Relaxed point defects in GaSmTe2 (R-3m)

Each is one defect in a periodic cell, named by the atoms that it adds and removes. Nearby atoms may have rearranged, and its site needn't be the most stable one. Unless it was free, the lattice is the bulk crystal's, which may come from another functional.

One Sm vacancy (Ga12Sm11Te24, charge -3), relaxed in r2SCAN+rVV10:
47
Lattice="-8.7859 2.5363 -7.5411 -2.1965 -8.877 -7.5411 -10.9824 1.2681 7.5411" pbc="T T T"
Sm -10.982 -3.795 -11.315
Te -10.966 -6.335 -9.46
Te -6.602 -6.346 -9.491
Te -13.143 -2.531 -9.458
Te -8.794 -2.547 -9.489
Ga -17.619 -5.055 -7.654
Ga -13.124 -5.096 -7.43
Ga -8.797 -5.089 -7.406
Ga -10.981 -1.329 -7.385
Te -8.697 -7.648 -5.637
Te -4.374 -7.611 -5.595
Te -19.781 -3.817 -5.633
Te -15.373 -3.796 -5.645
Te -6.605 -3.824 -5.561
Te -10.966 -3.715 -5.639
Te -13.142 0.014 -5.586
Te -8.77 0.008 -5.597
Sm -15.341 -6.35 -3.806
Sm -17.595 -2.552 -3.793
Sm -13.15 -2.575 -3.777
Sm -4.388 -2.538 -3.776
Sm -15.39 1.303 -3.775
Sm -10.965 1.273 -3.753
Sm -6.577 1.255 -3.776
Sm -6.628 -6.349 -3.74
Sm -8.807 -2.574 -3.743
Te -15.408 -1.293 -1.967
Te -2.176 -1.26 -1.982
Te -13.267 -5.041 -1.916
Te -8.702 -5.026 -1.864
Te -10.995 -1.263 -1.902
Te -6.56 -1.244 -1.919
Te -17.586 2.436 -1.915
Te -13.179 2.515 -1.899
Ga -15.32 -3.84 -0.16
Ga -17.571 0.054 -0.165
Ga -10.995 -3.853 -0.116
Ga -6.62 -3.826 -0.116
Ga -13.148 0.012 0.104
Ga -8.773 0.043 0.106
Ga -4.446 0.027 0.154
Te -13.209 -2.572 1.909
Te -8.768 -2.548 1.896
Te -11.065 1.21 1.854
Te -15.409 1.254 1.905
Sm -10.967 -1.241 3.736
Ga -10.965 1.275 7.399

One Ga vacancy (Ga11Sm12Te24, charge -1), relaxed in r2SCAN+rVV10:
47
Lattice="-8.7859 2.5363 -7.5411 -2.1965 -8.877 -7.5411 -10.9824 1.2681 7.5411" pbc="T T T"
Sm -10.977 -3.814 -11.347
Te -10.981 -6.342 -9.479
Te -6.593 -6.339 -9.473
Te -13.165 -2.537 -9.471
Te -8.788 -2.542 -9.471
Ga -17.596 -5.075 -7.553
Ga -13.172 -5.069 -7.547
Ga -8.789 -5.079 -7.538
Ga -10.954 -1.236 -7.533
Te -8.783 -7.606 -5.623
Te -4.388 -7.609 -5.627
Te -19.754 -3.801 -5.621
Te -15.367 -3.814 -5.624
Te -10.978 -3.81 -5.621
Te -6.593 -3.81 -5.624
Te -13.167 0.004 -5.64
Te -8.781 0.005 -5.627
Sm -6.569 -6.344 -3.789
Sm -17.574 -2.541 -3.786
Sm -13.177 -2.548 -3.762
Sm -8.777 -2.52 -3.789
Sm -4.379 -2.529 -3.766
Sm -15.386 1.274 -3.764
Sm -10.971 1.273 -3.811
Sm -6.592 1.274 -3.804
Sm -15.363 -6.347 -3.747
Sm -10.983 -6.347 -3.74
Te -13.175 -5.073 -1.926
Te -8.784 -5.073 -1.914
Te -15.363 -1.259 -1.93
Te -10.975 -1.261 -1.931
Te -6.585 -1.26 -1.93
Te -2.2 -1.27 -1.931
Te -17.565 2.538 -1.925
Te -13.169 2.537 -1.933
Ga -15.351 -3.839 -0.015
Ga -11.002 -3.834 -0.008
Ga -6.581 -3.804 -0.005
Ga -17.588 0.04 0
Ga -13.162 0.001 -0.011
Ga -8.785 -0.003 0.001
Ga -4.352 0.006 0
Te -13.166 -2.528 1.917
Te -8.788 -2.535 1.916
Te -15.361 1.27 1.917
Te -10.973 1.272 1.923
Sm -10.977 -1.255 3.796

One Te vacancy (Ga12Sm12Te23, charge +2), relaxed in r2SCAN+rVV10:
47
Lattice="-8.7859 2.5363 -7.5411 -2.1965 -8.877 -7.5411 -10.9824 1.2681 7.5411" pbc="T T T"
Sm -10.972 -3.597 -11.417
Te -6.595 -6.319 -9.502
Te -13.157 -2.559 -9.453
Te -8.765 -2.553 -9.506
Ga -17.584 -5.051 -7.588
Ga -10.96 -1.272 -7.569
Ga -13.142 -5.065 -7.427
Ga -8.807 -5.076 -7.394
Te -15.302 -3.85 -5.693
Te -6.658 -3.84 -5.675
Te -8.773 -7.609 -5.592
Te -10.979 -3.792 -5.59
Te -13.215 -0.022 -5.646
Te -4.334 -7.631 -5.532
Te -19.819 -3.831 -5.543
Te -8.781 0.066 -5.535
Sm -11.15 1.174 -3.861
Sm -6.415 1.178 -3.871
Sm -6.583 -6.352 -3.758
Sm -15.349 -6.345 -3.755
Sm -10.983 -6.339 -3.753
Sm -13.186 -2.564 -3.753
Sm -17.559 -2.529 -3.811
Sm -8.797 -2.518 -3.756
Sm -4.414 -2.548 -3.769
Sm -15.406 1.28 -3.755
Te -13.182 -5.075 -1.906
Te -8.77 -5.061 -1.917
Te -15.4 -1.278 -1.935
Te -2.212 -1.275 -1.926
Te -10.991 -1.24 -1.918
Te -6.597 -1.237 -1.906
Te -17.583 2.542 -1.905
Te -13.168 2.519 -1.922
Ga -6.602 -3.811 -0.069
Ga -13.166 0.009 -0.073
Ga -15.4 -3.804 -0.045
Ga -10.964 -3.817 -0.043
Ga -17.592 -0.009 -0.041
Ga -4.378 0.012 -0.022
Ga -0.018 0.001 0.006
Ga -8.756 0.042 0.105
Te -8.789 -2.44 1.844
Te -13.199 -2.487 1.885
Te -15.349 1.236 1.89
Te -10.989 1.268 1.947
Sm -10.978 -1.236 3.782

One interstitial Sm atom (Ga12Sm13Te24, charge +3), relaxed in r2SCAN+rVV10:
49
Lattice="-8.7859 2.5363 -7.5411 -2.1965 -8.877 -7.5411 -10.9824 1.2681 7.5411" pbc="T T T"
Sm -10.979 -3.849 -11.136
Te -11.039 -6.377 -9.369
Te -6.59 -6.305 -9.359
Te -8.757 -2.556 -9.359
Te -13.17 -2.524 -9.371
Ga -21.947 -5.062 -7.519
Ga -15.36 -1.266 -7.489
Ga -10.971 -1.223 -7.502
Ga -4.453 -5.18 -7.404
Ga -8.752 -5.052 -7.438
Ga -17.691 -4.962 -7.409
Ga -13.104 -4.98 -7.399
Ga -6.714 -1.261 -7.406
Te -13.167 0.006 -5.796
Te -8.754 -7.554 -5.521
Te -4.395 -7.59 -5.486
Te -19.753 -3.794 -5.508
Te -15.395 -3.805 -5.54
Te -10.912 -3.809 -5.523
Te -6.61 -3.817 -5.478
Te -8.779 -0.012 -5.484
Sm -13.164 -2.585 -3.846
Sm -15.407 1.304 -3.836
Sm -10.985 1.273 -3.836
Sm -17.562 -2.532 -3.694
Sm -15.374 -6.304 -3.614
Sm -10.95 -6.322 -3.621
Sm -6.588 -6.339 -3.641
Sm -8.781 -2.538 -3.641
Sm -4.406 -2.545 -3.631
Sm -6.626 1.293 -3.6
Ga -13.181 -0.005 -2.518
Te -13.181 -5.033 -1.841
Te -6.571 -1.269 -1.829
Te -2.181 -1.259 -1.826
Te -17.545 2.515 -1.841
Te -8.824 -5.092 -1.749
Te -10.988 -1.351 -1.556
Te -15.41 -1.295 -1.6
Te -13.278 2.575 -1.554
Ga -4.344 -0.014 0.035
Ga -10.951 -3.956 0.13
Ga -8.664 0.016 0.144
Sm -13.182 -0.003 0.467
Te -13.149 -2.605 2.014
Te -8.792 -2.554 2.005
Te -15.415 1.327 2.018
Te -10.938 1.297 2.044
Sm -10.949 -1.288 3.924

One interstitial Ga atom (Ga13Sm12Te24, charge +1), loosely relaxed in r2SCAN+rVV10:
49
Lattice="-8.7859 2.5363 -7.5411 -2.1965 -8.877 -7.5411 -10.9824 1.2681 7.5411" pbc="T T T"
Sm -10.989 -3.817 -11.256
Te -13.186 -2.502 -9.469
Te -11.01 -6.355 -9.438
Te -6.574 -6.325 -9.405
Te -8.767 -2.538 -9.404
Ga -4.394 -5.331 -7.58
Ga -6.807 -1.13 -7.575
Ga -8.825 -5.095 -7.541
Ga -17.59 -4.998 -7.495
Ga -13.187 -5.032 -7.521
Ga -15.376 -1.269 -7.525
Ga -11.017 -1.248 -7.546
Te -8.78 -7.608 -5.62
Te -4.39 -7.602 -5.635
Te -6.716 -3.885 -5.556
Te -19.795 -3.822 -5.616
Te -15.358 -3.8 -5.608
Te -10.979 -3.8 -5.621
Te -13.176 0.002 -5.611
Te -8.781 -0.001 -5.636
Sm -4.388 -2.537 -3.859
Sm -10.979 -6.337 -3.788
Sm -17.614 -2.562 -3.812
Sm -13.144 -2.55 -3.797
Sm -15.373 1.309 -3.797
Sm -10.992 1.267 -3.761
Sm -6.603 -6.354 -3.725
Sm -15.376 -6.324 -3.735
Sm -8.8 -2.54 -3.729
Sm -6.607 1.268 -3.715
Te -15.399 -1.274 -2.123
Te -13.171 -5.068 -1.883
Te -8.812 -5.087 -1.928
Te -6.562 -1.289 -1.929
Te -2.227 -1.285 -1.938
Te -10.998 -1.235 -1.876
Te -13.162 2.505 -1.873
Te -17.566 2.553 -1.883
Ga -10.923 -3.861 0.047
Ga -8.754 -0.033 0.02
Ga -4.394 -0.041 -0.002
Ga -0.014 -0.003 0.005
Ga -12.953 0.136 -0.048
Ga -15.309 -1.235 0.628
Te -8.775 -2.53 1.937
Te -11.001 1.252 1.893
Te -12.992 -2.659 1.951
Te -15.392 1.481 1.957
Sm -10.968 -1.28 3.812

One interstitial Ga atom (Ga13Sm12Te24, charge -1), relaxed in r2SCAN+rVV10:
49
Lattice="-8.7859 2.5363 -7.5411 -2.1965 -8.877 -7.5411 -10.9824 1.2681 7.5411" pbc="T T T"
Ga -10.969 -6.335 -14.988
Sm -11.025 -3.874 -11.159
Te -13.191 -2.418 -9.474
Te -6.548 -6.382 -9.433
Te -8.802 -2.48 -9.437
Te -11.071 -6.394 -9.285
Te -15.586 -5.97 -9.331
Ga -8.793 -5.077 -7.489
Ga -17.703 -4.908 -7.505
Ga -13.208 -4.912 -7.511
Ga -15.381 -1.274 -7.495
Ga -10.983 -1.243 -7.464
Ga -4.411 -5.227 -7.449
Ga -6.744 -1.201 -7.448
Te -6.498 -3.748 -5.682
Te -8.767 -7.634 -5.57
Te -10.994 -3.78 -5.572
Te -4.372 -7.748 -5.49
Te -19.793 -3.821 -5.473
Te -15.378 -3.779 -5.538
Te -13.196 -0.014 -5.529
Te -8.891 0.086 -5.491
Sm -4.208 -2.434 -3.9
Sm -15.363 -6.443 -3.832
Sm -6.54 -6.272 -3.817
Sm -8.708 -2.527 -3.815
Sm -10.916 -6.303 -3.697
Sm -17.603 -2.553 -3.676
Sm -13.176 -2.511 -3.649
Sm -15.35 1.251 -3.648
Sm -6.666 1.262 -3.619
Sm -11.172 1.166 -3.472
Te -13.211 -5.122 -1.903
Te -8.718 -5.03 -1.917
Te -6.504 -1.339 -1.929
Te -2.172 -1.255 -1.861
Te -17.633 2.535 -1.906
Te -10.771 -1.63 -1.783
Te -15.45 -1.314 -1.738
Ga -12.994 0.107 -1.181
Ga -10.915 -4.005 0.03
Ga -8.657 -0.102 0.027
Ga -4.37 -0.017 0.081
Ga -13.211 -0.021 1.352
Te -13.082 -2.879 1.879
Te -10.752 1.401 1.85
Te -15.62 1.516 1.878
Te -8.763 -2.554 1.999
Sm -11.065 -1.203 3.704

One interstitial Te atom (Ga12Sm12Te25, charge +2), relaxed in r2SCAN+rVV10:
49
Lattice="-8.7859 2.5363 -7.5411 -2.1965 -8.877 -7.5411 -10.9824 1.2681 7.5411" pbc="T T T"
Sm -11.062 -3.935 -11.167
Te -6.602 -6.45 -9.466
Te -13.239 -2.532 -9.468
Te -8.877 -2.508 -9.457
Te -11.12 -6.42 -9.323
Ga -4.441 -5.167 -7.609
Ga -17.703 -4.822 -7.637
Ga -6.701 -1.268 -7.617
Ga -8.8 -5.089 -7.515
Ga -13.246 -4.893 -7.48
Ga -11.02 -1.25 -7.468
Ga -15.401 -1.286 -7.441
Te -15.475 -3.794 -5.652
Te -11.027 -3.792 -5.651
Te -6.585 -3.81 -5.656
Te -8.793 -7.656 -5.649
Te -19.826 -3.832 -5.645
Te -4.424 -7.779 -5.533
Te -13.242 -0.038 -5.51
Te -8.952 0.065 -5.535
Sm -15.48 -6.514 -3.956
Sm -6.597 -6.363 -3.863
Sm -8.799 -2.526 -3.87
Sm -4.434 -2.584 -3.764
Sm -10.936 -6.306 -3.737
Sm -17.663 -2.6 -3.694
Sm -13.274 -2.634 -3.727
Sm -15.503 1.233 -3.729
Sm -11.136 1.18 -3.553
Sm -6.747 1.273 -3.618
Te -13.286 -5.224 -1.985
Te -17.737 2.534 -1.971
Te -8.757 -5.051 -1.916
Te -15.477 -1.328 -1.947
Te -6.596 -1.325 -1.939
Te -2.261 -1.312 -1.939
Te -10.948 -1.689 -1.828
Te -13.54 2.775 -1.813
Ga -11.911 0.738 -0.538
Ga -10.866 -4.034 -0.076
Ga -0.091 -0.049 -0.001
Ga -8.649 -0.174 0.059
Ga -4.393 -0.039 0.067
Te -13.951 -0.387 1.291
Te -12.892 -3.099 1.746
Te -15.764 1.847 1.717
Te -8.823 -2.636 1.898
Te -10.758 1.371 1.933
Sm -11.143 -1.289 3.629

One interstitial Te atom (Ga12Sm12Te25, charge -2), loosely relaxed in r2SCAN+rVV10:
49
Lattice="-8.7859 2.5363 -7.5411 -2.1965 -8.877 -7.5411 -10.9824 1.2681 7.5411" pbc="T T T"
Sm -11.086 -3.983 -11.097
Te -6.606 -6.45 -9.499
Te -13.255 -2.456 -9.477
Te -8.892 -2.492 -9.501
Te -11.115 -6.427 -9.252
Ga -8.799 -5.078 -7.584
Ga -4.484 -5.138 -7.623
Ga -13.257 -4.82 -7.575
Ga -6.738 -1.293 -7.618
Ga -17.786 -5.058 -7.494
Ga -15.353 -1.256 -7.493
Ga -11.04 -1.261 -7.487
Ga -8.896 2.476 -7.504
Te -15.507 -3.829 -5.677
Te -6.653 -3.835 -5.713
Te -8.788 -7.648 -5.628
Te -11.018 -3.786 -5.629
Te -4.467 -7.808 -5.508
Te -19.897 -3.882 -5.518
Te -13.249 -0.045 -5.52
Te -8.991 0.026 -5.516
Sm -15.462 -6.568 -4.13
Sm -4.318 -2.505 -4.124
Sm -6.603 -6.356 -3.819
Sm -13.298 -2.644 -3.763
Sm -8.806 -2.536 -3.812
Sm -15.526 1.219 -3.768
Sm -17.702 -2.613 -3.72
Sm -6.791 1.267 -3.565
Sm -10.835 -6.247 -3.479
Sm -11.145 1.175 -3.51
Te -13.359 -5.2 -1.996
Te -2.3 -1.328 -2.042
Te -17.772 2.451 -2.005
Te -8.61 -4.973 -1.861
Te -11.053 -1.622 -1.916
Te -6.559 -1.372 -1.933
Te -15.489 -1.324 -1.926
Te -13.522 2.653 -1.919
Ga -11.486 0.972 -0.454
Ga -11.088 -4.009 0.028
Ga -8.606 -0.206 -0.033
Ga -4.404 -0.046 0.053
Te -13.273 -0.065 1.285
Te -13.275 -3.221 1.909
Te -8.872 -2.647 1.859
Te -16.013 1.515 1.909
Te -10.471 1.571 2.093
Sm -11.221 -1.229 3.41

Sm in place of one Ga atom (Ga11Sm13Te24, charge +2), relaxed in r2SCAN+rVV10:
48
Lattice="-8.7859 2.5363 -7.5411 -2.1965 -8.877 -7.5411 -10.9824 1.2681 7.5411" pbc="T T T"
Sm -10.976 -3.787 -11.302
Te -10.983 -6.341 -9.487
Te -6.611 -6.339 -9.473
Te -8.792 -2.553 -9.47
Te -13.198 -2.549 -9.492
Ga -8.807 -5.082 -7.558
Ga -17.478 -5.08 -7.53
Ga -13.169 -5.086 -7.544
Ga -4.444 -4.993 -7.542
Ga -11.03 -1.347 -7.548
Te -4.383 -7.594 -5.702
Te -19.767 -3.807 -5.679
Te -6.565 -3.792 -5.656
Te -8.766 -0.004 -5.708
Te -8.824 -7.626 -5.586
Te -15.353 -3.799 -5.595
Te -11.015 -3.827 -5.585
Te -13.197 -0.011 -5.601
Sm -15.395 -6.334 -3.778
Sm -10.978 -6.339 -3.769
Sm -6.615 -6.336 -3.775
Sm -8.797 -2.561 -3.774
Sm -17.566 -2.531 -3.756
Sm -13.169 -2.517 -3.769
Sm -4.401 -2.545 -3.788
Sm -15.352 1.262 -3.77
Sm -10.986 1.264 -3.775
Sm -6.572 1.26 -3.765
Te -10.951 -1.249 -1.96
Te -13.142 2.55 -1.96
Te -8.769 -5.067 -1.945
Te -15.401 -1.282 -1.89
Te -6.613 -1.276 -1.949
Te -2.198 -1.269 -1.865
Te -13.198 -5.073 -1.835
Te -17.584 2.52 -1.84
Ga -6.592 -3.806 -0.003
Ga -10.943 -3.73 0.009
Ga -17.524 -0.082 -0.003
Ga -13.16 0.007 0.011
Ga -8.797 0.009 0
Ga -4.485 0.01 -0.017
Sm -0.001 -0.002 -0.001
Te -13.174 -2.523 1.925
Te -8.768 -2.526 1.946
Te -15.358 1.264 1.929
Te -10.983 1.267 1.943
Sm -10.989 -1.29 3.76

Sm in place of one Te atom (Ga12Sm13Te23, charge +3), loosely relaxed in r2SCAN+rVV10:
48
Lattice="-8.7859 2.5363 -7.5411 -2.1965 -8.877 -7.5411 -10.9824 1.2681 7.5411" pbc="T T T"
Sm -10.978 -3.864 -11.372
Te -6.599 -6.3 -9.515
Te -13.204 -2.565 -9.476
Te -8.76 -2.562 -9.519
Sm -11 -6.348 -7.756
Ga -13.575 -4.812 -7.739
Ga -17.632 -5.063 -7.601
Ga -8.38 -4.846 -7.636
Ga -10.971 -1.25 -7.568
Te -8.823 -7.582 -5.674
Te -4.39 -7.596 -5.664
Te -19.782 -3.808 -5.654
Te -15.324 -3.828 -5.734
Te -10.984 -3.847 -5.672
Te -6.61 -3.813 -5.729
Te -8.773 -0.004 -5.665
Te -13.122 0.036 -5.604
Sm -15.362 -6.343 -3.786
Sm -6.6 -6.344 -3.816
Sm -17.567 -2.53 -3.838
Sm -13.171 -2.537 -3.802
Sm -8.799 -2.54 -3.814
Sm -4.382 -2.528 -3.804
Sm -15.374 1.278 -3.804
Sm -10.909 1.313 -3.82
Sm -6.649 1.309 -3.826
Sm -10.979 -6.336 -3.695
Te -15.39 -1.274 -2.003
Te -10.962 -1.256 -1.954
Te -2.202 -1.274 -1.972
Te -13.164 2.553 -1.957
Te -13.196 -5.059 -1.933
Te -8.745 -5.048 -1.934
Te -6.63 -1.27 -1.931
Te -17.574 2.527 -1.933
Ga -8.759 -0.464 -0.204
Ga -11.003 -3.859 -0.059
Ga -6.557 -3.789 -0.064
Ga -15.325 -3.812 -0.035
Ga -17.555 0.05 -0.041
Ga -13.244 -0.032 -0.017
Ga -4.362 -0.008 -0.022
Te -8.78 -2.478 1.803
Te -10.934 1.303 1.9
Te -13.205 -2.566 1.955
Te -15.421 1.266 1.959
Sm -10.979 -1.25 3.75
Ga -10.995 1.265 7.513

Sm in place of one Te atom (Ga12Sm13Te23, charge +4, atomic moments summing to 0.3 μB), loosely relaxed in r2SCAN+rVV10:
48
Lattice="-8.7859 2.5363 -7.5411 -2.1965 -8.877 -7.5411 -10.9824 1.2681 7.5411" pbc="T T T"
Sm -10.983 -3.755 -11.429
Te -6.609 -6.309 -9.515
Te -13.184 -2.577 -9.465
Te -8.773 -2.566 -9.518
Sm -11.001 -6.351 -7.666
Ga -13.581 -4.82 -7.679
Ga -17.626 -5.056 -7.606
Ga -8.38 -4.844 -7.567
Ga -10.975 -1.245 -7.575
Te -8.821 -7.582 -5.663
Te -15.327 -3.821 -5.75
Te -10.979 -3.843 -5.661
Te -6.601 -3.809 -5.731
Te -4.375 -7.601 -5.644
Te -19.797 -3.816 -5.638
Te -13.161 0.013 -5.643
Te -8.772 0.01 -5.648
Sm -11.002 1.258 -3.887
Sm -6.56 1.251 -3.882
Sm -15.358 -6.339 -3.785
Sm -6.59 -6.343 -3.815
Sm -17.582 -2.538 -3.832
Sm -13.183 -2.548 -3.795
Sm -8.793 -2.53 -3.81
Sm -4.383 -2.527 -3.797
Sm -15.39 1.273 -3.795
Sm -10.975 -6.336 -3.664
Te -15.398 -1.28 -2.004
Te -2.203 -1.274 -1.975
Te -10.965 -1.24 -1.952
Te -13.15 2.547 -1.958
Te -13.2 -5.057 -1.93
Te -8.733 -5.041 -1.933
Te -6.63 -1.247 -1.92
Te -17.573 2.52 -1.928
Ga -10.992 -3.859 -0.07
Ga -15.332 -3.807 -0.052
Ga -6.564 -3.793 -0.083
Ga -8.768 -0.471 -0.142
Ga -17.556 0.04 -0.057
Ga -13.232 -0.024 -0.079
Ga -4.365 -0.005 -0.028
Ga -0.013 -0.004 -0.014
Te -8.773 -2.487 1.788
Te -13.201 -2.524 1.911
Te -15.389 1.248 1.917
Te -10.934 1.301 1.912
Sm -10.97 -1.248 3.753

Ga in place of one Te atom (Ga13Sm12Te23, charge +1, atomic moments summing to 0.9 μB), loosely relaxed in r2SCAN+rVV10:
48
Lattice="-8.7859 2.5363 -7.5411 -2.1965 -8.877 -7.5411 -10.9824 1.2681 7.5411" pbc="T T T"
Sm -10.977 -3.829 -11.305
Ga -10.997 -6.363 -9.444
Te -6.634 -6.304 -9.436
Te -13.17 -2.624 -9.406
Te -8.767 -2.61 -9.435
Ga -9.095 -5.286 -7.891
Ga -12.925 -5.273 -7.832
Ga -17.554 -5.078 -7.502
Ga -4.422 -5.063 -7.503
Ga -15.401 -1.295 -7.482
Ga -10.95 -1.316 -7.491
Ga -6.588 -1.318 -7.504
Te -8.793 -7.597 -5.605
Te -4.383 -7.605 -5.598
Te -19.762 -3.805 -5.604
Te -15.318 -3.842 -5.623
Te -10.971 -3.835 -5.609
Te -6.573 -3.808 -5.57
Te -13.134 0.013 -5.594
Te -8.769 -0.009 -5.602
Sm -6.598 -6.353 -3.757
Sm -13.158 -2.551 -3.764
Sm -8.793 -2.557 -3.76
Sm -17.531 -2.524 -3.802
Sm -15.364 1.279 -3.761
Sm -10.965 1.27 -3.769
Sm -6.603 1.277 -3.762
Sm -10.989 -6.354 -3.743
Sm -15.382 -6.345 -3.725
Sm -4.421 -2.563 -3.681
Te -13.189 -5.065 -1.896
Te -8.797 -5.092 -1.886
Te -15.364 -1.273 -1.928
Te -2.2 -1.281 -1.884
Te -10.967 -1.249 -1.882
Te -6.652 -1.231 -1.869
Te -17.561 2.509 -1.893
Te -13.147 2.524 -1.876
Ga -8.817 0.277 -0.268
Ga -10.968 -3.798 0.019
Ga -4.396 0.018 0.044
Ga -19.762 3.798 -0.001
Ga -13.186 -0.015 0.072
Te -8.782 -2.475 1.916
Te -13.209 -2.554 1.993
Te -15.403 1.238 1.994
Te -11.011 1.241 1.964
Sm -10.981 -1.283 3.818

Ga in place of one Te atom (Ga13Sm12Te23, charge +3), relaxed in r2SCAN+rVV10:
48
Lattice="-8.7859 2.5363 -7.5411 -2.1965 -8.877 -7.5411 -10.9824 1.2681 7.5411" pbc="T T T"
Sm -10.989 -3.744 -11.461
Te -6.682 -6.305 -9.495
Te -8.791 -2.651 -9.501
Te -13.156 -2.629 -9.448
Ga -9.45 -5.462 -9.206
Ga -17.59 -5.097 -7.574
Ga -11.02 -1.277 -7.556
Ga -6.624 -1.298 -7.553
Ga -13.173 -5.135 -7.523
Ga -4.426 -5.106 -7.549
Ga -8.822 2.506 -7.515
Ga -8.837 -5.111 -6.813
Te -15.315 -3.892 -5.703
Te -6.693 -3.876 -5.663
Te -19.776 -3.821 -5.653
Te -13.233 -0.048 -5.661
Te -4.4 -7.661 -5.574
Te -8.804 -7.604 -5.603
Te -10.981 -3.843 -5.598
Te -8.819 -0.003 -5.581
Sm -17.547 -2.535 -3.881
Sm -11.137 1.164 -3.869
Sm -6.539 1.215 -3.914
Sm -15.406 -6.387 -3.774
Sm -11.05 -6.392 -3.701
Sm -6.592 -6.402 -3.702
Sm -13.228 -2.594 -3.744
Sm -4.433 -2.572 -3.707
Sm -8.831 -2.525 -3.699
Sm -15.441 1.236 -3.749
Te -15.406 -1.298 -1.953
Te -13.248 -5.105 -1.912
Te -8.808 -5.1 -1.912
Te -11.038 -1.256 -1.923
Te -2.249 -1.312 -1.905
Te -6.651 -1.219 -1.901
Te -17.628 2.473 -1.913
Te -13.191 2.464 -1.93
Ga -6.617 -3.834 -0.098
Ga -10.999 -3.825 -0.043
Ga -13.201 -0.019 -0.026
Ga -8.816 0.023 0.004
Ga -4.404 -0.05 -0.011
Te -8.821 -2.461 1.833
Te -13.271 -2.52 1.907
Te -15.403 1.166 1.912
Te -11.044 1.224 1.959
Sm -11.027 -1.285 3.762

Ga in place of one Te atom (Ga13Sm12Te23, charge -1), loosely relaxed in r2SCAN+rVV10:
48
Lattice="-8.7859 2.5363 -7.5411 -2.1965 -8.877 -7.5411 -10.9824 1.2681 7.5411" pbc="T T T"
Sm -10.984 -3.876 -11.269
Ga -10.974 -6.333 -9.662
Te -6.636 -6.277 -9.431
Te -13.196 -2.599 -9.413
Te -8.756 -2.603 -9.426
Ga -12.848 -5.268 -8.092
Ga -9.134 -5.268 -8.13
Ga -17.541 -5.077 -7.488
Ga -4.43 -5.041 -7.505
Ga -15.397 -1.279 -7.471
Ga -10.947 -1.322 -7.472
Ga -6.589 -1.315 -7.504
Te -8.805 -7.586 -5.584
Te -4.395 -7.573 -5.633
Te -19.75 -3.784 -5.628
Te -15.332 -3.821 -5.598
Te -10.974 -3.834 -5.59
Te -6.568 -3.787 -5.566
Te -13.146 0.021 -5.592
Te -8.76 -0.019 -5.639
Sm -6.606 -6.34 -3.774
Sm -17.53 -2.51 -3.807
Sm -13.151 -2.529 -3.772
Sm -8.795 -2.546 -3.775
Sm -15.355 1.292 -3.769
Sm -15.38 -6.326 -3.724
Sm -10.993 -6.344 -3.749
Sm -4.421 -2.553 -3.679
Sm -10.921 1.307 -3.749
Sm -6.653 1.307 -3.732
Te -8.804 -5.082 -1.887
Te -13.193 -5.041 -1.886
Te -15.357 -1.255 -1.924
Te -2.198 -1.268 -1.874
Te -10.962 -1.244 -1.903
Te -6.653 -1.243 -1.875
Te -17.557 2.513 -1.887
Te -13.149 2.543 -1.898
Ga -8.806 0.38 -0.552
Ga -13.163 -7.597 -0.002
Ga -10.962 -3.769 0.054
Ga -13.177 0.003 0.147
Ga -4.419 0.053 0.069
Te -8.784 -2.485 1.943
Te -13.193 -2.524 2.009
Te -15.372 1.248 2.006
Te -11.007 1.261 1.977
Sm -10.976 -1.273 3.815

Ga in place of one Te atom (Ga13Sm12Te23, charge -2, atomic moments summing to 0.6 μB), relaxed in r2SCAN+rVV10:
48
Lattice="-8.7859 2.5363 -7.5411 -2.1965 -8.877 -7.5411 -10.9824 1.2681 7.5411" pbc="T T T"
Sm -10.983 -3.918 -11.237
Ga -10.972 -6.351 -9.646
Te -6.63 -6.316 -9.406
Te -13.182 -2.594 -9.42
Te -8.78 -2.593 -9.405
Ga -12.856 -5.271 -8.07
Ga -9.121 -5.273 -8.067
Ga -17.539 -5.089 -7.463
Ga -4.43 -5.064 -7.483
Ga -10.952 -1.337 -7.467
Ga -6.599 -1.322 -7.475
Ga -8.782 2.529 -7.514
Ga -15.383 -1.287 -7.446
Te -8.801 -7.605 -5.568
Te -4.416 -7.593 -5.617
Te -19.728 -3.789 -5.63
Te -15.359 -3.834 -5.57
Te -10.974 -3.842 -5.57
Te -13.151 0.004 -5.587
Te -8.772 -0.046 -5.617
Te -6.58 -3.808 -5.545
Sm -6.607 -6.362 -3.757
Sm -8.801 -2.558 -3.756
Sm -17.55 -2.537 -3.775
Sm -13.155 -2.537 -3.754
Sm -15.353 1.275 -3.751
Sm -10.993 -6.357 -3.736
Sm -15.39 -6.347 -3.725
Sm -4.416 -2.562 -3.684
Sm -10.899 1.303 -3.715
Sm -6.675 1.308 -3.699
Te -13.192 -5.062 -1.879
Te -8.803 -5.091 -1.87
Te -15.356 -1.266 -1.904
Te -10.972 -1.265 -1.888
Te -6.625 -1.259 -1.88
Te -2.215 -1.287 -1.854
Te -17.563 2.5 -1.882
Te -13.16 2.526 -1.884
Ga -8.784 0.35 -0.53
Ga -10.958 -3.781 0.085
Ga -13.171 -0.012 0.148
Ga -4.424 0.042 0.068
Te -13.185 -2.545 1.984
Te -8.79 -2.52 1.976
Te -15.369 1.244 1.982
Te -11.01 1.245 2.007
Sm -10.987 -1.295 3.814
